Relaxed surfaces of TiSc4Ge3 (P-31m)

Miller indices refer to the conventional cell with roughly a = 7.9 Å, c = 5.8 Å. A slab's termination, or an adsorbate's site, needn't be the most stable one. Unless it was free, the lattice is the bulk crystal's, which may come from another functional.

A (0001) slab (24 Ge, 32 Sc and 8 Ti atoms), relaxed in r2SCAN:
64
Lattice="7.8988 0 0 0 13.6623 0 0 0 26.33" pbc="T T F"
Sc 7.798 9.161 7.541
Sc 3.848 11.332 7.541
Ge 7.022 6.884 8.837
Ge 3.072 13.61 8.837
Ge 2.335 9.474 8.861
Ge 6.284 11.02 8.861
Sc 1.058 1.82 8.973
Ge 6.399 2.653 8.992
Ge 2.45 4.178 8.992
Sc 5.007 5.011 8.973
Sc 5.842 0.056 9.064
Sc 1.893 6.775 9.064
Sc 4.915 8.586 9.098
Sc 0.966 11.908 9.098
Ti 3.969 2.259 10.141
Ti 0.02 4.572 10.141
Ti 7.859 9.137 10.306
Ti 3.91 11.356 10.306
Ge 1.576 2.706 11.638
Ge 5.525 4.125 11.638
Sc 1.952 0.013 11.693
Ge 4.779 0.002 11.691
Sc 6.95 1.673 11.712
Sc 3 5.158 11.712
Ge 0.829 6.829 11.691
Sc 5.901 6.818 11.693
Ge 5.478 9.52 11.725
Ge 1.529 10.974 11.725
Sc 2.949 8.509 11.759
Sc 6.899 11.985 11.759
Sc 3.958 2.282 13.143
Sc 0.008 4.549 13.143
Sc 7.875 9.114 13.187
Sc 3.925 11.38 13.187
Sc 0.984 1.677 14.571
Ge 6.354 2.688 14.605
Ge 2.404 4.143 14.605
Sc 4.933 5.154 14.571
Sc 1.981 6.844 14.637
Ge 7.053 6.833 14.639
Sc 4.882 8.504 14.618
Sc 0.933 11.99 14.618
Sc 5.931 13.649 14.637
Ge 3.104 13.66 14.639
Ge 2.357 9.538 14.692
Ge 6.307 10.956 14.692
Ti 3.973 2.306 16.024
Ti 0.023 4.525 16.024
Ti 7.863 9.09 16.189
Ti 3.913 11.404 16.189
Sc 6.917 1.755 17.232
Sc 2.968 5.077 17.232
Sc 5.99 6.887 17.267
Ge 5.433 9.484 17.338
Ge 1.484 11.009 17.338
Sc 2.04 13.606 17.267
Sc 2.875 8.651 17.358
Sc 6.825 11.843 17.358
Ge 4.81 0.053 17.492
Ge 1.598 2.642 17.469
Ge 5.548 4.189 17.469
Ge 0.861 6.778 17.492
Sc 4.034 2.33 18.789
Sc 0.085 4.501 18.789

A (0001) slab (24 Ge, 32 Sc and 8 Ti atoms, net moment 3.3 μB), relaxed in r2SCAN with the first 32 atoms held:
64
Lattice="7.8988 0 0 0 13.6623 0 0 0 24.8831" pbc="T T F"
Ti 3.944 2.271 10.308
Ti 7.893 4.56 10.308
Ti 7.893 9.103 10.308
Ti 3.944 11.391 10.308
Sc 1.92 0 11.718
Ge 4.776 0 11.679
Sc 6.931 1.663 11.711
Ge 1.555 2.699 11.661
Ge 5.504 4.132 11.661
Sc 2.981 5.168 11.711
Ge 0.827 6.831 11.679
Sc 5.87 6.831 11.718
Sc 2.981 8.494 11.711
Ge 5.504 9.53 11.661
Ge 1.555 10.963 11.661
Sc 6.931 11.999 11.711
Sc 3.941 2.283 13.165
Sc 7.891 4.548 13.165
Sc 7.891 9.114 13.165
Sc 3.941 11.379 13.165
Sc 5.962 0 14.612
Sc 0.952 1.663 14.619
Sc 4.901 5.168 14.619
Sc 2.013 6.831 14.612
Sc 4.901 8.494 14.619
Sc 0.952 11.999 14.619
Ge 3.107 0 14.651
Ge 6.328 2.699 14.669
Ge 2.379 4.132 14.669
Ge 7.056 6.831 14.651
Ge 2.379 9.53 14.669
Ge 6.328 10.963 14.669
Sc 3.958 2.255 7.522
Sc 0.009 4.577 7.522
Sc 7.897 9.099 7.499
Sc 3.948 11.394 7.499
Ge 3.078 0 8.833
Ge 6.344 2.692 8.807
Ge 2.395 4.14 8.807
Ge 7.027 6.831 8.833
Ge 2.397 9.511 8.814
Ge 6.346 10.983 8.814
Sc 1.007 1.75 9.076
Sc 4.956 5.082 9.076
Sc 1.915 6.834 9.053
Sc 4.947 8.579 9.065
Sc 0.997 11.915 9.065
Sc 5.864 13.659 9.053
Ti 3.943 2.292 16.155
Ti 7.893 4.539 16.155
Ti 7.894 9.123 16.155
Ti 3.945 11.371 16.155
Sc 2.085 0 17.34
Ge 4.834 0 17.31
Sc 6.842 1.804 17.341
Ge 1.517 2.634 17.313
Ge 5.467 4.197 17.313
Sc 2.893 5.027 17.341
Ge 0.885 6.831 17.31
Sc 6.034 6.831 17.34
Sc 2.894 8.635 17.34
Ge 5.468 9.465 17.313
Ge 1.519 11.028 17.313
Sc 6.843 11.859 17.34

A (10-10) slab (12 Ge, 16 Sc and 4 Ti atoms, net moment 3.2 μB), relaxed in r2SCAN with the first 12 atoms held:
32
Lattice="5.715 0 0 -0.0075 7.8988 0 0 0 26.8994" pbc="T T F"
Sc 4.311 0.961 10.955
Sc 1.397 6.938 10.955
Sc 1.409 1.927 12.618
Ge 4.341 3.116 12.618
Ge 1.367 4.783 12.618
Sc 4.299 5.972 12.618
Sc 4.311 0.961 14.281
Sc 1.397 6.938 14.281
Ti -0.004 3.949 14.89
Sc 2.854 3.949 14.902
Ge 1.352 1.561 15.317
Ge 4.356 6.338 15.317
Sc 1.308 2.858 7.598
Sc 4.4 5.041 7.598
Sc 2.858 0 8.141
Ti 0 0 8.247
Ge 4.295 2.402 8.233
Ge 1.413 5.497 8.233
Ge 1.384 1.552 9.982
Ge 4.324 6.346 9.982
Ti -0.004 3.949 10.277
Sc 2.854 3.949 10.291
Ge 4.347 2.403 16.828
Ge 1.36 5.496 16.828
Ti 0 0 17.192
Sc 2.858 0 17.154
Sc 1.387 2.958 17.708
Sc 4.32 4.941 17.708
Ge 1.442 0.988 19.416
Ge 4.265 6.911 19.416
Sc 4.365 1.666 19.494
Sc 1.342 6.233 19.494

A (2-1-12) slab (36 Ge, 48 Sc and 12 Ti atoms, net moment 2.1 μB), relaxed in r2SCAN:
96
Lattice="9.7539 0 0 0 13.6623 0 0 0 27.9009" pbc="T T F"
Ge 6.024 6.831 7.694
Ge 7.029 2.65 7.873
Sc 1.37 5.08 7.888
Sc 1.373 8.582 7.888
Ge 7.041 11.009 7.869
Sc 4.88 4.379 8.023
Sc 4.888 9.285 8.025
Ti 9.657 2.409 8.231
Ti 9.669 11.256 8.229
Sc 7.117 13.66 8.199
Sc 2.273 0.001 8.314
Ge 2.608 2.699 8.361
Ge 2.613 10.964 8.359
Ge 3.366 6.831 8.635
Sc 7.914 5.145 8.797
Sc 7.917 8.515 8.795
Ge 9.554 -0.001 9.592
Sc 4.678 1.71 9.879
Sc 4.679 11.957 9.879
Ge 0.269 4.16 10.282
Ge 0.268 9.503 10.282
Ti 3.057 4.602 10.418
Ti 3.056 9.058 10.413
Sc 7.951 2.234 10.506
Sc 0.511 6.832 10.534
Sc 5.525 6.832 10.508
Sc 7.949 11.43 10.505
Ge 5.801 4.13 10.763
Ge 5.8 9.533 10.764
Sc 1.455 1.696 11.018
Sc 1.452 11.968 11.022
Ge 6.348 0 11.196
Ge 2.927 6.831 12.065
Sc 7.849 5.162 12.245
Sc 7.851 8.502 12.246
Ge 3.524 2.709 12.455
Ge 3.525 10.954 12.453
Sc 3.77 -0.001 12.722
Sc 8.711 0 12.842
Ti 6.244 2.285 12.783
Sc 1.404 4.557 12.828
Sc 1.405 9.107 12.829
Ti 6.244 11.379 12.782
Ge 8.988 2.699 13.101
Ge 8.989 10.965 13.101
Sc 4.648 5.168 13.359
Sc 4.648 8.494 13.356
Ge 9.583 6.831 13.534
Ge 6.115 0.001 14.367
Sc 1.295 1.663 14.542
Sc 1.295 11.999 14.545
Ge 6.71 4.132 14.8
Ge 6.709 9.529 14.8
Sc 4.539 2.274 15.073
Ti 9.454 4.546 15.118
Sc 6.987 6.832 15.059
Ti 9.453 9.115 15.119
Sc 4.539 11.387 15.072
Sc 2.173 6.832 15.179
Ge 2.419 4.122 15.446
Ge 2.419 9.54 15.448
Sc 7.849 1.67 15.656
Sc 7.847 11.991 15.655
Ge 3.016 0 15.836
Ge 9.349 6.831 16.705
Sc 4.489 5.135 16.883
Sc 4.492 8.526 16.878
Ge 0.142 2.701 17.138
Ge 0.144 10.961 17.137
Sc 0.418 -0.001 17.393
Sc 5.433 -0.001 17.366
Sc 7.747 4.597 17.395
Sc 7.748 9.064 17.396
Ti 2.886 2.229 17.483
Ti 2.888 11.436 17.488
Ge 5.674 2.671 17.618
Ge 5.676 10.991 17.619
Sc 1.266 5.121 18.022
Sc 1.265 8.536 18.022
Ge 6.144 6.832 18.308
Sc 7.783 1.686 19.104
Sc 7.78 11.979 19.106
Ge 2.578 0 19.266
Ge 3.335 4.132 19.54
Ge 3.33 9.53 19.542
Sc 3.671 6.83 19.587
Ti 6.041 4.422 19.669
Sc 8.581 6.834 19.702
Ti 6.029 9.237 19.672
Sc 1.063 2.452 19.878
Sc 1.056 11.209 19.875
Sc 4.574 1.751 20.012
Ge 8.668 4.181 20.027
Ge 8.657 9.485 20.032
Sc 4.571 11.911 20.013
Ge 9.673 0 20.207

A (11-22) slab (36 Ge, 48 Sc and 12 Ti atoms, net moment 1.8 μB), relaxed in r2SCAN:
96
Lattice="9.7451 0 0 0 13.6623 0 0 0 27.7262" pbc="T T F"
Ge 8.529 6.833 7.606
Ge 7.598 2.669 7.839
Sc 3.356 5.152 7.761
Sc 3.355 8.513 7.76
Ge 7.596 10.99 7.843
Sc 4.87 2.371 8.021
Sc 4.869 11.288 8.025
Ti 9.565 4.425 8.094
Ti 9.563 9.239 8.092
Ge 2.066 2.734 8.19
Ge 2.063 10.93 8.197
Sc 7.41 13.66 8.188
Sc 2.326 0.002 8.297
Ge 1.318 6.833 8.491
Sc 6.618 5.148 8.699
Sc 6.613 8.515 8.698
Ge 4.948 13.661 9.507
Sc 0.006 1.746 9.736
Sc 0.002 11.923 9.74
Ge 4.523 4.162 10.221
Ge 4.521 9.502 10.224
Ti 6.518 2.229 10.373
Sc 1.676 4.606 10.378
Sc 1.675 9.059 10.378
Ti 6.512 11.43 10.377
Sc 4.225 6.832 10.46
Sc 8.914 6.832 10.463
Ge 8.598 4.138 10.622
Ge 8.595 9.528 10.621
Sc 3.308 1.719 10.96
Sc 3.306 11.945 10.96
Ge 8.062 13.66 11.006
Sc 6.592 5.162 12.129
Ge 1.881 6.831 12.108
Sc 6.591 8.499 12.127
Ge 1.286 2.704 12.501
Ge 1.285 10.959 12.501
Sc 0.967 0 12.649
Sc 5.729 -0.001 12.682
Sc 8.213 2.279 12.705
Ti 3.343 4.553 12.712
Ti 3.342 9.108 12.714
Sc 8.21 11.385 12.704
Ge 5.403 2.692 12.884
Ge 5.402 10.969 12.884
Sc 0.112 5.164 13.341
Sc 0.114 8.499 13.343
Ge 4.817 6.83 13.355
Ge 8.424 0.001 14.371
Sc 3.383 1.667 14.385
Sc 3.381 11.994 14.384
Ge 7.837 4.14 14.843
Ge 7.839 9.525 14.842
Ti 0.152 2.278 15.015
Sc 5.027 4.552 15.022
Sc 7.512 6.832 15.044
Sc 5.03 9.108 15.022
Ti 0.153 11.386 15.013
Sc 2.529 6.832 15.077
Ge 2.209 4.127 15.225
Ge 2.21 9.535 15.225
Ge 1.615 0 15.619
Sc 6.649 1.669 15.597
Sc 6.65 11.995 15.599
Ge 5.179 6.833 16.72
Sc 0.187 5.112 16.766
Sc 0.189 8.549 16.766
Ge 4.643 2.693 17.105
Ge 4.645 10.966 17.105
Sc 4.327 -0.001 17.263
Sc 9.016 0 17.266
Sc 1.82 2.225 17.349
Ti 6.729 9.063 17.35
Sc 1.821 11.435 17.348
Ti 6.723 4.602 17.353
Ge 8.717 2.67 17.505
Ge 8.72 10.992 17.502
Sc 3.489 5.085 17.99
Sc 3.493 8.57 17.986
Ge 8.293 6.833 18.22
Sc 6.622 1.683 19.028
Sc 6.628 11.978 19.028
Ge 2.178 13.661 19.235
Sc 1.169 6.829 19.429
Ge 1.429 4.097 19.536
Sc 5.83 6.833 19.539
Ge 1.432 9.563 19.53
Ti 3.675 2.406 19.633
Ti 3.677 11.255 19.634
Sc 8.37 4.46 19.705
Sc 8.371 9.206 19.701
Ge 5.643 4.162 19.888
Ge 5.644 9.504 19.884
Sc 0.14 1.679 19.965
Sc 0.14 11.98 19.966
Ge 4.711 13.661 20.12

A (0001) slab with N added as an adsorbate (24 Ge, 1 N, 32 Sc and 8 Ti atoms, net moment 2 μB), relaxed in RPBE with the first 46 atoms held:
65
Lattice="7.979 0 0 0 13.8015 0 0 0 26.4676" pbc="T T F"
Sc 7.893 9.236 6.307
Sc 3.903 11.466 6.307
Ge 7.114 6.925 7.62
Ge 2.373 9.582 7.627
Ge 6.363 11.12 7.627
Ge 3.124 13.777 7.62
Sc 5.931 0.049 7.837
Sc 1.04 1.809 7.758
Ge 6.443 2.702 7.773
Ge 2.453 4.199 7.773
Sc 5.03 5.091 7.758
Sc 1.941 6.852 7.837
Sc 4.981 8.655 7.865
Sc 0.992 12.048 7.865
Ti 4.007 2.275 8.951
Ti 0.017 4.625 8.951
Ti 7.954 9.224 9.082
Ti 3.964 11.478 9.082
Ge 1.602 2.752 10.425
Ge 5.592 4.149 10.425
Sc 1.965 0.015 10.501
Ge 4.819 0.004 10.477
Sc 7.027 1.681 10.524
Sc 3.037 5.22 10.524
Ge 0.83 6.897 10.477
Sc 5.954 6.886 10.501
Ge 5.55 9.624 10.509
Ge 1.561 11.078 10.509
Sc 2.993 8.59 10.551
Sc 6.983 12.112 10.551
Sc 3.999 2.304 11.961
Sc 0.009 4.597 11.961
Sc 7.967 9.204 12.007
Sc 3.977 11.498 12.007
Sc 0.994 1.689 13.417
Sc 4.983 5.211 13.417
Sc 4.939 8.581 13.443
Sc 0.949 12.121 13.443
Ge 6.415 2.723 13.458
Ge 2.426 4.177 13.458
Sc 2.022 6.915 13.466
Ge 7.146 6.904 13.491
Ge 2.384 9.653 13.542
Ge 6.374 11.049 13.542
Ge 3.157 13.798 13.491
Sc 6.011 13.787 13.466
Ti 3.991 2.312 14.88
Ti 0.059 4.585 14.894
Ti 7.959 9.17 15.027
Ti 3.965 11.509 15.012
Ge 5.554 4.258 16.021
Sc 2.976 5.136 16.116
Sc 6.043 6.93 16.137
Sc 2.928 8.681 16.223
Ge 5.512 9.59 16.198
Ge 1.541 11.096 16.195
Sc 6.935 11.974 16.214
Sc 2.09 13.763 16.166
Ge 4.858 0 16.288
Sc 7.04 1.704 16.259
Ge 1.7 2.688 16.448
Ge 0.853 6.827 16.37
Sc 4.578 2.386 17.85
Sc 7.673 4.174 17.866
N 6.524 2.584 18.109

A (0001) slab (24 Ge, 32 Sc and 8 Ti atoms), relaxed in RPBE with the first 46 atoms held:
64
Lattice="7.979 0 0 0 13.8015 0 0 0 26.4676" pbc="T T F"
Sc 7.893 9.236 6.307
Sc 3.903 11.466 6.307
Ge 7.114 6.925 7.62
Ge 2.373 9.582 7.627
Ge 6.363 11.12 7.627
Ge 3.124 13.777 7.62
Sc 5.931 0.049 7.837
Sc 1.04 1.809 7.758
Ge 6.443 2.702 7.773
Ge 2.453 4.199 7.773
Sc 5.03 5.091 7.758
Sc 1.941 6.852 7.837
Sc 4.981 8.655 7.865
Sc 0.992 12.048 7.865
Ti 4.007 2.275 8.951
Ti 0.017 4.625 8.951
Ti 7.954 9.224 9.082
Ti 3.964 11.478 9.082
Ge 1.602 2.752 10.425
Ge 5.592 4.149 10.425
Sc 1.965 0.015 10.501
Ge 4.819 0.004 10.477
Sc 7.027 1.681 10.524
Sc 3.037 5.22 10.524
Ge 0.83 6.897 10.477
Sc 5.954 6.886 10.501
Ge 5.55 9.624 10.509
Ge 1.561 11.078 10.509
Sc 2.993 8.59 10.551
Sc 6.983 12.112 10.551
Sc 3.999 2.304 11.961
Sc 0.009 4.597 11.961
Sc 7.967 9.204 12.007
Sc 3.977 11.498 12.007
Sc 0.994 1.689 13.417
Sc 4.983 5.211 13.417
Sc 4.939 8.581 13.443
Sc 0.949 12.121 13.443
Ge 6.415 2.723 13.458
Ge 2.426 4.177 13.458
Sc 2.022 6.915 13.466
Ge 7.146 6.904 13.491
Ge 2.384 9.653 13.542
Ge 6.374 11.049 13.542
Ge 3.157 13.798 13.491
Sc 6.011 13.787 13.466
Ti 4.011 2.323 14.886
Ti 0.02 4.578 14.887
Ti 7.958 9.177 15.015
Ti 3.968 11.525 15.014
Sc 6.981 1.757 16.104
Sc 2.993 5.151 16.098
Sc 6.032 6.949 16.13
Sc 2.044 13.753 16.132
Sc 2.944 8.711 16.208
Ge 5.522 9.602 16.191
Ge 1.533 11.1 16.194
Sc 6.935 11.991 16.208
Ge 4.851 0.023 16.345
Ge 5.596 4.222 16.339
Ge 0.86 6.876 16.348
Ge 1.616 2.685 16.352
Sc 4.082 2.331 17.662
Sc 0.07 4.565 17.661
